Relaxed structures from a DFT study of these cases:
- a Si dangling bond (backed by three C) with added F near the interface of nitrided SiO2 on the polar faces of 4H-SiC
- a Si dangling bond (backed by three C) near the interface of nitrided SiO2 on the polar faces of 4H-SiC

They can include metastable forms and reference structures, such as a clean host or a free molecule. Learned potentials proposed many of the starting structures, and made any amorphous part.

A periodic cell (C83FH3N13O62Si122, charge +1), relaxed in r2SCAN:
284
Lattice="11.0972 0 0 -0.4268 11.089 0 -0.4669 -0.38 26.8402" pbc="T T T"
C 7.981 0.705 0.531
C 2.023 2.067 0.686
C 6.343 6.505 0.71
C 3.28 7.285 0.659
C 0.195 7.949 0.654
C 10.126 2.941 0.779
C 1.211 5.056 0.834
N 5.403 9.57 0.824
N 5.006 1.391 0.882
N 4.196 4.281 0.941
N 8.359 8.784 0.852
N 2.442 10.25 0.912
N 10.534 10.974 0.868
N 7.094 3.606 0.957
N 9.237 5.819 0.977
Si 5.037 7.844 1.206
Si 10.027 9.29 1.246
Si 7.097 10.011 1.222
Si 1.569 0.336 1.311
Si 9.722 1.139 1.288
Si 6.679 1.905 1.329
Si 3.755 2.591 1.329
Si 1.986 8.553 1.287
Si 4.142 10.774 1.299
Si 0.759 3.332 1.404
Si 8.772 4.132 1.41
Si 5.841 4.775 1.409
Si 2.947 5.505 1.378
Si -0.174 6.243 1.418
Si 8.04 7.073 1.371
C 5.015 7.755 3.119
C 1.573 0.399 3.199
C 9.68 1.134 3.201
C 6.707 1.859 3.228
C 3.712 2.591 3.237
C 2.89 5.547 3.246
C 1.99 8.498 3.218
C 10.099 9.236 3.158
C 7.121 10.028 3.164
C 4.149 10.759 3.179
C 0.743 3.336 3.279
C 8.826 4.086 3.284
C 5.853 4.825 3.281
C -0.14 6.277 3.269
C 7.978 7.053 3.255
Si 3.782 9.024 3.725
Si 1.573 6.725 3.807
Si 6.701 8.294 3.83
Si 0.67 9.783 3.768
Si 8.825 10.488 3.825
Si 6.275 0.145 3.853
Si 3.285 0.869 3.854
Si 0.295 1.609 3.869
Si 8.403 2.352 3.877
Si 5.424 3.088 3.883
Si 2.453 3.822 3.895
Si 10.538 4.556 3.905
Si 7.553 5.326 3.905
Si 4.583 6.062 3.867
Si 9.683 7.536 3.872
C 3.779 9.02 5.585
C 1.572 6.753 5.698
C 0.685 9.765 5.654
C 8.831 10.474 5.745
C 6.267 0.136 5.77
C 3.286 0.869 5.763
C 0.304 1.602 5.774
C 8.411 2.347 5.777
C 5.428 3.092 5.779
C 2.447 3.841 5.791
C 10.547 4.572 5.794
C 7.553 5.322 5.792
C 4.575 6.064 5.768
C 9.683 7.534 5.77
C 6.687 8.277 5.755
Si 2.012 8.516 5.761
Si 1.589 0.361 6.385
Si 9.688 1.105 6.39
Si 6.703 1.858 6.409
Si 3.725 2.599 6.404
Si 0.735 3.336 6.404
Si 8.829 4.081 6.4
Si 5.847 4.822 6.412
Si 2.879 5.574 6.402
Si -0.136 6.311 6.392
Si 7.971 7.047 6.406
Si 4.979 7.782 6.384
Si 10.113 9.247 6.388
Si 7.119 9.995 6.397
Si 4.13 10.723 6.381
F 2.306 8.685 7.396
C 1.589 0.337 8.29
C 9.689 1.099 8.276
C 6.7 1.858 8.304
C 3.725 2.598 8.29
C 0.733 3.336 8.291
C 8.823 4.086 8.277
C 5.839 4.824 8.308
C 2.866 5.582 8.302
C -0.13 6.315 8.286
C 7.973 7.047 8.307
C 4.954 7.785 8.311
C 10.127 9.256 8.302
C 7.114 9.992 8.3
C 4.11 10.705 8.318
Si 7.982 0.627 8.94
Si 4.994 1.361 8.945
Si 2.026 2.077 8.898
Si 10.089 2.836 8.874
Si 7.124 3.592 8.939
Si 1.159 5.094 8.91
Si 9.257 5.8 8.935
Si 6.263 6.551 8.947
C 1.99 8.506 8.859
Si 8.401 8.775 8.943
Si -0.119 -0.107 8.953
Si 4.138 4.322 8.954
Si 5.408 9.494 8.967
Si 3.336 7.216 9.124
Si 0.204 7.996 9.058
Si 2.438 10.319 9.141
C 10.086 2.838 10.726
C 7.986 0.635 10.84
C 4.993 1.365 10.848
C 2.039 2.07 10.765
C 7.135 3.6 10.836
C 1.166 5.112 10.777
C 9.273 5.803 10.842
C 8.415 8.785 10.844
C -0.106 -0.097 10.865
C 4.143 4.326 10.87
C 6.274 6.55 10.851
C 0.264 8.015 10.944
C 5.406 9.485 10.876
C 3.302 7.247 10.988
C 2.429 10.27 11.002
Si 0.728 3.337 11.18
Si 9.706 1.147 11.457
Si 6.701 1.877 11.459
Si 3.703 2.597 11.485
Si 8.863 4.065 11.453
Si 5.864 4.823 11.495
Si -0.127 6.264 11.54
Si 7.992 7.051 11.455
Si 10.107 9.293 11.528
Si 7.119 10.004 11.479
Si 4.159 10.741 11.534
Si 1.575 0.42 11.579
Si 2.844 5.517 11.557
Si 5.008 7.753 11.562
Si 1.988 8.5 11.58
C 0.733 3.329 12.906
C 6.685 1.888 13.328
C 8.002 7.063 13.32
C 9.723 1.177 13.355
C 3.688 2.61 13.395
C 8.9 4.055 13.371
C 5.904 4.836 13.409
C 1.971 8.488 13.442
C 10.111 9.321 13.429
C 7.116 10.015 13.368
C 4.149 10.718 13.412
C 2.825 5.493 13.48
C -0.128 6.249 13.483
C 4.984 7.73 13.473
C 1.584 0.428 13.552
Si 0.349 1.846 13.942
Si 8.405 2.366 13.948
Si 2.209 3.73 13.933
Si -0.378 4.382 13.936
Si 7.663 5.335 13.946
Si 6.267 0.168 13.989
Si 5.424 3.131 14.015
Si 9.677 7.586 13.993
Si 6.715 8.272 14.016
Si 3.695 8.989 13.992
Si 8.805 10.564 13.981
Si 3.336 0.894 14.054
Si 4.558 5.965 14.095
Si 1.568 6.729 14.135
Si 0.715 9.751 14.13
C 0.723 3.3 15.232
H 6.749 8.271 15.495
O 8.395 2.207 15.587
O 7.953 5.455 15.559
O 3.491 8.952 15.611
O 8.561 10.756 15.613
N 6.314 0.423 15.726
O 3.643 0.981 15.675
O 4.563 5.691 15.73
N 9.505 7.777 15.7
N 5.382 3.112 15.773
N 1.635 6.798 15.903
N 0.734 9.432 15.87
Si 7.934 0.773 16.231
Si 5.068 1.476 16.33
H 0.703 3.274 16.32
Si 2.134 8.44 16.345
Si 8.986 6.319 16.461
O 10.359 5.444 16.723
Si -0.63 8.776 16.741
Si 5.016 4.5 16.763
Si 0.61 6.255 17.213
O 6.131 5.167 17.742
O 7.93 0.89 17.807
O 3.908 3.936 17.844
O 8.224 6.773 17.779
O 0.024 7.682 17.761
O 4.922 1.532 17.944
O 2.593 8.412 17.868
O 9.736 9.687 17.857
O 1.169 5.652 18.628
Si 6.873 6.351 18.55
O 5.953 7.678 18.703
O 0.294 0.641 18.83
Si 3.998 2.602 18.777
O 2.522 1.989 18.991
Si 10.009 10.476 19.238
Si 7.625 0.397 19.309
O 6.038 10.344 19.341
Si 2.476 8.853 19.404
O 2.085 10.421 19.407
Si 1.727 0.739 19.588
O 9.012 -0.217 19.824
Si 5.544 8.84 19.759
O 7.434 5.813 19.958
Si 0.688 6.373 20.042
O 3.957 8.779 20.032
O 10.147 6.218 20.125
O 1.438 7.832 20.13
O 7.404 1.745 20.167
O 4.638 2.839 20.231
O -0.377 9.8 20.567
Si 8.81 5.528 20.763
O 8.93 3.901 20.887
O 1.404 0.864 21.186
O 6.249 8.442 21.152
Si 7.924 2.718 21.366
O 1.2 5.626 21.39
Si 5.133 2.625 21.749
Si 0.206 10.664 21.834
O 6.553 3.385 21.941
O 5.426 1.074 22.146
O 8.583 6.163 22.223
O 7.577 10.444 22.169
O 8.67 1.843 22.514
Si 6.603 9.211 22.511
O 3.978 3.124 22.749
O 10.524 0.022 22.787
O 1.265 9.892 22.792
Si 8.973 0.329 23.006
Si 1.299 5.778 22.988
O 5.293 9.803 23.245
O 2.365 6.916 23.421
Si 5.27 0.236 23.521
Si 7.724 6.627 23.484
O 7.34 8.183 23.473
O 1.821 4.375 23.567
O 6.382 5.727 23.63
O -0.095 6.142 23.713
O 3.711 0.227 23.869
Si 3.182 3.663 24.032
Si 2.033 10.352 24.147
O 8.626 0.013 24.576
O 4.589 7.316 24.736
O 6.133 0.866 24.765
O 4.197 4.681 24.775
Si 5.3 5.856 24.809
O 8.624 6.525 24.805
Si 2.989 7.521 24.772
O 2.572 9.055 24.926
O 1.499 0.124 25.117
O 2.65 2.529 25.059
Si 10.12 6.05 25.063
O -0.063 2.154 25.184
O 8.256 2.376 25.339
O 9.986 4.468 25.439
Si 7.593 0.87 25.494
Si 1.417 1.653 25.649
Si 9.727 2.912 25.793
O 2.487 6.697 26.092
O -0.294 7.146 26.092
O 6.16 5.822 26.176
H 0.784 4.668 26.583

A periodic cell (C83FH3N13O62Si122, charge -1), relaxed in r2SCAN:
284
Lattice="11.0972 0 0 -0.4268 11.089 0 -0.4669 -0.38 26.8402" pbc="T T T"
C 7.983 0.711 0.533
C 0.201 7.957 0.65
C 2.027 2.079 0.684
C 6.345 6.511 0.713
C 3.284 7.291 0.656
C 10.129 2.948 0.783
C 1.213 5.067 0.843
N 8.356 8.788 0.84
N 5.404 9.575 0.821
N 5.008 1.401 0.883
N 4.195 4.294 0.95
N 2.446 10.263 0.898
N 10.536 10.982 0.859
N 7.099 3.616 0.957
N 9.248 5.829 0.983
Si 5.039 7.849 1.218
Si 10.025 9.295 1.245
Si 7.096 10.012 1.232
Si 1.573 0.345 1.315
Si 9.726 1.143 1.297
Si 6.681 1.914 1.34
Si 3.759 2.601 1.345
Si 1.991 8.561 1.284
Si 4.142 10.78 1.31
Si 0.763 3.343 1.415
Si 8.778 4.143 1.424
Si 5.844 4.782 1.422
Si 2.946 5.52 1.402
Si -0.164 6.258 1.441
Si 8.044 7.08 1.381
C 5.019 7.757 3.116
C 10.093 9.24 3.139
C 1.574 0.41 3.188
C 9.682 1.14 3.2
C 6.711 1.865 3.229
C 3.712 2.598 3.242
C 1.993 8.511 3.183
C 7.122 10.033 3.162
C 4.15 10.762 3.181
C 0.745 3.346 3.281
C 8.833 4.095 3.29
C 5.857 4.83 3.287
C 2.887 5.565 3.267
C -0.125 6.293 3.289
C 7.982 7.058 3.257
Si 3.776 9.021 3.733
Si 6.703 8.298 3.841
Si 0.669 9.784 3.752
Si 8.829 10.492 3.831
Si 6.276 0.149 3.863
Si 3.284 0.871 3.866
Si 0.298 1.617 3.877
Si 8.407 2.359 3.887
Si 5.425 3.093 3.896
Si 2.454 3.834 3.912
Si 10.547 4.571 3.923
Si 7.556 5.332 3.918
Si 4.587 6.068 3.885
Si 1.587 6.772 3.851
Si 9.687 7.546 3.886
C 3.804 9.01 5.574
C 0.65 9.785 5.591
C 8.83 10.48 5.742
C 6.274 0.143 5.767
C 3.283 0.863 5.766
C 0.3 1.618 5.771
C 8.414 2.355 5.778
C 5.428 3.092 5.783
C 2.448 3.849 5.796
C 10.556 4.589 5.802
C 7.556 5.325 5.797
C 4.582 6.064 5.775
C 1.593 6.811 5.761
C 9.686 7.54 5.774
C 6.696 8.279 5.755
Si 2.029 8.59 5.897
Si 1.571 0.362 6.391
Si 9.69 1.109 6.398
Si 6.706 1.86 6.419
Si 3.721 2.594 6.417
Si 0.736 3.345 6.42
Si 8.836 4.089 6.413
Si 5.849 4.822 6.425
Si 2.885 5.584 6.433
Si -0.126 6.331 6.429
Si 7.978 7.051 6.42
Si 4.986 7.784 6.397
Si 10.121 9.255 6.395
Si 7.122 9.998 6.405
Si 4.14 10.716 6.398
F 2.216 9.243 7.325
C 1.581 0.344 8.294
C 9.688 1.096 8.278
C 6.701 1.856 8.306
C 3.726 2.587 8.294
C 0.733 3.338 8.296
C 8.824 4.083 8.282
C 5.841 4.817 8.313
C 2.875 5.565 8.31
C -0.131 6.315 8.305
C 7.98 7.042 8.312
C 4.964 7.777 8.303
C 10.138 9.249 8.302
C 7.119 9.988 8.3
C 4.126 10.708 8.322
Si 7.982 0.621 8.941
Si 2.021 2.063 8.904
Si 10.093 2.831 8.879
Si 7.126 3.586 8.943
Si 1.163 5.1 8.922
Si 9.268 5.798 8.947
Si 6.263 6.551 8.95
Si 8.415 8.774 8.945
Si -0.112 -0.118 8.957
Si 4.992 1.343 8.95
Si 4.135 4.312 8.962
Si 5.404 9.486 8.967
Si 3.309 7.236 9.119
Si 0.247 7.998 9.116
Si 2.421 10.225 9.115
C 1.982 8.442 9.304
C 10.085 2.828 10.73
C 7.983 0.626 10.841
C 5.002 1.355 10.849
C 2.029 2.077 10.768
C 7.134 3.583 10.838
C 1.166 5.114 10.79
C 9.262 5.773 10.848
C 6.297 6.532 10.85
C 8.386 8.783 10.845
C -0.113 -0.111 10.872
C 4.15 4.29 10.871
C 5.395 9.47 10.878
C 3.391 7.155 11.012
C 0.124 7.974 11.015
C 2.438 10.335 11.007
Si 0.729 3.341 11.184
Si 1.976 8.463 11.286
Si 7.999 7.039 11.45
Si 9.706 1.133 11.455
Si 6.697 1.864 11.455
Si 3.703 2.575 11.477
Si 8.856 4.049 11.45
Si 5.862 4.812 11.487
Si 10.072 9.277 11.549
Si 7.099 9.993 11.474
Si 4.141 10.735 11.527
Si 1.581 0.414 11.571
Si 2.866 5.497 11.562
Si -0.153 6.253 11.561
Si 5.023 7.722 11.567
C 0.727 3.318 12.913
C 6.68 1.875 13.331
C 8.002 7.054 13.323
C 9.715 1.168 13.359
C 3.683 2.592 13.395
C 8.895 4.043 13.374
C 5.901 4.824 13.409
C 1.963 8.468 13.366
C 10.093 9.321 13.449
C 7.111 10.008 13.372
C 4.147 10.705 13.411
C 2.824 5.47 13.49
C -0.137 6.223 13.504
C 4.993 7.721 13.479
C 1.574 0.417 13.552
Si 0.346 1.827 13.941
Si 8.399 2.357 13.941
Si 2.205 3.717 13.934
Si -0.38 4.368 13.944
Si 7.66 5.326 13.939
Si 3.663 8.965 13.941
Si 6.254 0.15 13.982
Si 3.327 0.872 14.043
Si 5.416 3.119 14.001
Si 9.68 7.576 13.984
Si 6.712 8.264 14.017
Si 8.8 10.557 13.986
Si 4.555 5.962 14.084
Si 1.571 6.739 14.091
Si 0.728 9.719 14.082
C 0.716 3.276 15.238
H 6.77 8.267 15.498
O 8.382 2.207 15.588
O 7.948 5.444 15.561
O 3.493 8.936 15.58
O 8.549 10.753 15.623
N 6.305 0.414 15.73
O 3.631 0.97 15.675
O 4.575 5.69 15.732
N 9.507 7.762 15.703
N 5.372 3.101 15.771
N 1.634 6.786 15.889
N 0.737 9.42 15.853
Si 7.922 0.773 16.219
Si 5.055 1.464 16.315
H 0.697 3.247 16.327
Si 2.136 8.43 16.303
Si 8.988 6.308 16.451
Si 5.014 4.491 16.747
O 10.355 5.431 16.739
Si -0.615 8.762 16.721
Si 0.614 6.25 17.188
O 7.928 0.896 17.803
O 3.906 3.934 17.844
O 6.124 5.145 17.751
O 8.225 6.755 17.779
O 0.027 7.671 17.761
O 2.593 8.42 17.84
O 4.912 1.521 17.938
O 9.749 9.673 17.851
Si 6.873 6.335 18.537
O 1.171 5.647 18.618
O 5.954 7.664 18.7
O 0.289 0.64 18.832
Si 3.997 2.597 18.762
O 2.518 1.992 18.997
Si 10.01 10.464 19.224
Si 7.628 0.389 19.292
O 6.041 10.335 19.333
Si 2.474 8.851 19.37
O 2.084 10.421 19.406
Si 1.725 0.737 19.581
Si 5.54 8.832 19.743
O 9.012 -0.229 19.813
O 7.428 5.808 19.958
Si 0.686 6.377 20.017
O 3.954 8.777 20.011
O 10.144 6.217 20.119
O 1.441 7.834 20.115
O 7.404 1.73 20.167
O 4.638 2.828 20.222
O -0.38 9.797 20.565
Si 8.808 5.523 20.751
O 8.929 3.893 20.875
O 6.237 8.443 21.146
O 1.401 0.864 21.182
Si 7.924 2.709 21.356
O 1.193 5.637 21.378
Si 5.133 2.617 21.738
Si 0.204 10.662 21.829
O 6.554 3.378 21.931
O 5.427 1.068 22.144
O 8.584 6.146 22.217
O 7.58 10.439 22.165
O 8.67 1.839 22.508
Si 6.602 9.208 22.502
O 3.981 3.119 22.74
O 10.522 0.019 22.784
O 1.264 9.896 22.791
Si 8.971 0.326 23.006
Si 1.294 5.782 22.976
O 5.3 9.803 23.247
O 2.355 6.922 23.413
Si 5.276 0.235 23.524
O 1.827 4.378 23.543
Si 7.728 6.617 23.479
O 7.343 8.173 23.455
O 6.388 5.719 23.629
O -0.099 6.133 23.709
O 3.717 0.224 23.867
Si 3.182 3.664 24.021
Si 2.033 10.355 24.148
O 8.621 0.009 24.573
O 4.589 7.315 24.696
O 6.139 0.87 24.761
O 4.2 4.681 24.759
Si 5.301 5.858 24.806
O 8.628 6.525 24.798
Si 2.989 7.518 24.766
O 2.57 9.053 24.917
O 2.647 2.532 25.043
O 1.501 0.134 25.108
Si 10.124 6.048 25.069
O -0.062 2.158 25.183
O 8.265 2.371 25.334
O 9.985 4.466 25.433
Si 7.597 0.869 25.507
Si 1.418 1.66 25.658
Si 9.731 2.912 25.805
O 2.509 6.687 26.082
O -0.289 7.147 26.083
O 6.153 5.835 26.171
H 0.791 4.686 26.593

A periodic cell (C83FH3N13O62Si122, net moment 1 μB), relaxed in r2SCAN:
284
Lattice="11.0972 0 0 -0.4268 11.089 0 -0.4669 -0.38 26.8402" pbc="T T T"
C 7.982 0.71 0.531
C 0.2 7.955 0.647
C 2.026 2.077 0.682
C 6.345 6.508 0.708
C 3.284 7.289 0.652
C 10.129 2.946 0.78
C 1.213 5.064 0.84
N 8.355 8.786 0.839
N 5.404 9.574 0.819
N 5.008 1.399 0.881
N 4.195 4.291 0.947
N 2.446 10.261 0.898
N 10.535 10.98 0.858
N 7.098 3.613 0.957
N 9.246 5.826 0.982
Si 5.039 7.847 1.208
Si 10.024 9.294 1.238
Si 7.096 10.012 1.224
Si 1.573 0.344 1.307
Si 9.725 1.142 1.29
Si 6.681 1.912 1.334
Si 3.757 2.598 1.337
Si 1.991 8.559 1.279
Si 4.142 10.779 1.302
Si 0.762 3.34 1.409
Si 8.777 4.139 1.417
Si 5.844 4.78 1.415
Si 2.946 5.517 1.393
Si -0.165 6.254 1.433
Si 8.043 7.078 1.374
C 5.02 7.755 3.112
C 10.093 9.238 3.136
C 1.575 0.409 3.184
C 9.682 1.138 3.199
C 6.71 1.863 3.228
C 3.712 2.596 3.24
C 1.993 8.509 3.186
C 7.122 10.031 3.161
C 4.151 10.761 3.177
C 0.745 3.344 3.28
C 8.833 4.092 3.288
C 5.857 4.828 3.284
C 2.888 5.561 3.262
C -0.127 6.29 3.285
C 7.981 7.056 3.254
Si 3.779 9.021 3.723
Si 0.667 9.785 3.744
Si 1.585 6.764 3.839
Si 6.702 8.296 3.833
Si 8.828 10.49 3.824
Si 6.276 0.147 3.857
Si 3.284 0.869 3.858
Si 0.298 1.615 3.87
Si 8.407 2.357 3.881
Si 5.425 3.091 3.889
Si 2.454 3.83 3.904
Si 10.546 4.567 3.915
Si 7.556 5.33 3.91
Si 4.587 6.065 3.875
Si 9.687 7.543 3.877
C 3.804 9.011 5.569
C 0.65 9.784 5.587
C 8.83 10.477 5.742
C 6.273 0.14 5.768
C 3.284 0.862 5.764
C 0.302 1.614 5.771
C 8.414 2.352 5.777
C 5.428 3.091 5.781
C 2.448 3.846 5.794
C 10.555 4.585 5.8
C 7.556 5.323 5.794
C 4.581 6.062 5.771
C 1.591 6.804 5.753
C 9.685 7.538 5.771
C 6.694 8.277 5.753
Si 2.027 8.581 5.857
Si 1.574 0.359 6.382
Si 9.69 1.107 6.392
Si 6.706 1.858 6.413
Si 3.723 2.593 6.41
Si 0.737 3.342 6.412
Si 8.835 4.086 6.405
Si 5.849 4.821 6.417
Si 2.885 5.581 6.418
Si -0.128 6.327 6.414
Si 7.976 7.049 6.411
Si 4.984 7.783 6.383
Si 10.121 9.253 6.382
Si 7.122 9.996 6.399
Si 4.139 10.715 6.389
F 2.207 9.2 7.312
C 1.585 0.336 8.296
C 9.689 1.094 8.277
C 6.701 1.854 8.306
C 3.726 2.586 8.293
C 0.734 3.333 8.295
C 8.823 4.081 8.28
C 5.841 4.817 8.31
C 2.874 5.561 8.306
C -0.135 6.309 8.3
C 7.977 7.042 8.309
C 4.962 7.779 8.302
C 10.139 9.248 8.301
C 7.12 9.987 8.299
C 4.122 10.703 8.326
Si 7.983 0.622 8.939
Si 4.993 1.346 8.948
Si 2.024 2.063 8.901
Si 10.092 2.83 8.876
Si 7.125 3.585 8.94
Si 1.161 5.093 8.915
Si 9.261 5.794 8.941
Si 6.263 6.548 8.944
Si 8.412 8.772 8.941
Si -0.113 -0.116 8.954
Si 4.138 4.31 8.956
Si 5.408 9.489 8.964
Si 3.323 7.219 9.093
Si 0.225 7.987 9.088
C 1.979 8.432 9.132
Si 2.426 10.241 9.121
C 10.085 2.831 10.729
C 7.985 0.628 10.841
C 2.035 2.07 10.769
C 7.134 3.59 10.837
C 1.164 5.111 10.784
C 9.266 5.788 10.847
C 6.28 6.541 10.849
C 8.404 8.781 10.844
C -0.109 -0.106 10.87
C 4.995 1.359 10.851
C 4.145 4.31 10.871
C 5.402 9.477 10.876
C 3.332 7.213 10.993
C 0.202 7.993 10.992
C 2.432 10.29 11.009
Si 0.728 3.335 11.182
Si 9.706 1.138 11.456
Si 6.698 1.868 11.457
Si 3.702 2.586 11.482
Si 8.859 4.055 11.452
Si 5.862 4.816 11.491
Si 7.992 7.044 11.452
Si 1.98 8.487 11.502
Si 10.089 9.285 11.541
Si 7.111 9.997 11.476
Si 4.149 10.736 11.53
Si 1.579 0.413 11.574
Si 2.851 5.509 11.554
Si -0.141 6.254 11.553
Si 5.011 7.74 11.559
C 0.729 3.322 12.91
C 6.682 1.88 13.33
C 8.001 7.057 13.322
C 9.719 1.171 13.358
C 3.685 2.6 13.397
C 8.897 4.047 13.373
C 5.902 4.829 13.409
C 1.968 8.478 13.414
C 10.102 9.32 13.442
C 7.113 10.01 13.37
C 4.149 10.711 13.413
C 2.824 5.482 13.483
C -0.134 6.234 13.497
C 4.986 7.724 13.474
C 1.579 0.421 13.555
Si 0.347 1.836 13.943
Si 8.401 2.36 13.946
Si 2.207 3.722 13.933
Si -0.38 4.372 13.942
Si 7.661 5.329 13.943
Si 6.261 0.159 13.986
Si 5.42 3.124 14.009
Si 9.677 7.58 13.991
Si 6.713 8.266 14.015
Si 3.685 8.978 13.973
Si 8.802 10.56 13.985
Si 3.332 0.883 14.05
Si 4.556 5.961 14.089
Si 1.567 6.726 14.12
Si 0.718 9.739 14.114
C 0.719 3.288 15.235
H 6.755 8.265 15.495
O 8.389 2.206 15.589
O 7.949 5.449 15.56
O 3.491 8.941 15.6
O 8.555 10.753 15.62
N 6.309 0.417 15.729
O 3.638 0.974 15.676
O 4.567 5.689 15.73
N 9.505 7.769 15.704
N 5.377 3.106 15.773
N 1.634 6.791 15.898
N 0.737 9.424 15.865
Si 7.928 0.772 16.227
Si 5.062 1.469 16.324
H 0.699 3.261 16.324
Si 2.135 8.432 16.33
Si 8.985 6.313 16.458
O 10.355 5.437 16.733
Si -0.624 8.768 16.734
Si 5.014 4.495 16.755
Si 0.61 6.25 17.203
O 6.125 5.157 17.747
O 7.928 0.892 17.806
O 3.905 3.934 17.843
O 8.221 6.764 17.779
O 0.026 7.676 17.762
O 4.916 1.525 17.941
O 2.594 8.412 17.859
O 9.744 9.68 17.855
Si 6.87 6.343 18.545
O 1.17 5.648 18.623
O 5.95 7.671 18.703
O 0.289 0.641 18.834
Si 3.997 2.598 18.77
O 2.519 1.99 18.993
Si 10.009 10.47 19.234
Si 7.625 0.392 19.302
O 6.037 10.34 19.338
Si 2.474 8.851 19.391
O 2.082 10.42 19.404
Si 1.725 0.737 19.585
O 9.01 -0.228 19.818
Si 5.541 8.836 19.754
O 7.43 5.81 19.958
Si 0.687 6.373 20.031
O 3.954 8.779 20.026
O 10.145 6.216 20.12
O 1.437 7.831 20.124
O 7.406 1.737 20.168
O 4.638 2.834 20.225
O -0.378 9.799 20.568
Si 8.809 5.526 20.757
O 8.929 3.899 20.883
O 1.404 0.864 21.184
O 6.244 8.443 21.15
Si 7.924 2.714 21.362
O 1.196 5.628 21.383
Si 5.132 2.621 21.743
Si 0.205 10.664 21.834
O 6.553 3.382 21.935
O 5.426 1.071 22.144
O 8.585 6.161 22.217
O 7.579 10.444 22.167
O 8.669 1.842 22.512
Si 6.604 9.211 22.508
O 3.977 3.122 22.74
O 10.523 0.023 22.786
O 1.265 9.894 22.792
Si 8.972 0.329 23.007
Si 1.296 5.78 22.981
O 5.297 9.805 23.246
O 2.36 6.92 23.412
Si 5.273 0.237 23.522
Si 7.728 6.624 23.481
O 7.344 8.181 23.465
O 1.825 4.377 23.555
O 6.387 5.724 23.625
O -0.097 6.138 23.707
O 3.714 0.225 23.867
Si 3.183 3.664 24.025
Si 2.034 10.354 24.148
O 8.623 0.011 24.575
O 4.591 7.315 24.709
O 6.137 0.871 24.76
O 4.203 4.68 24.763
Si 5.302 5.857 24.804
O 8.627 6.524 24.8
Si 2.991 7.518 24.765
O 2.571 9.052 24.92
O 2.651 2.53 25.047
O 1.5 0.131 25.111
Si 10.123 6.049 25.065
O -0.062 2.157 25.181
O 8.262 2.374 25.334
O 9.987 4.468 25.434
Si 7.595 0.872 25.501
Si 1.418 1.659 25.651
Si 9.731 2.913 25.798
O 2.503 6.687 26.082
O -0.288 7.146 26.083
O 6.159 5.828 26.17
H 0.789 4.681 26.59
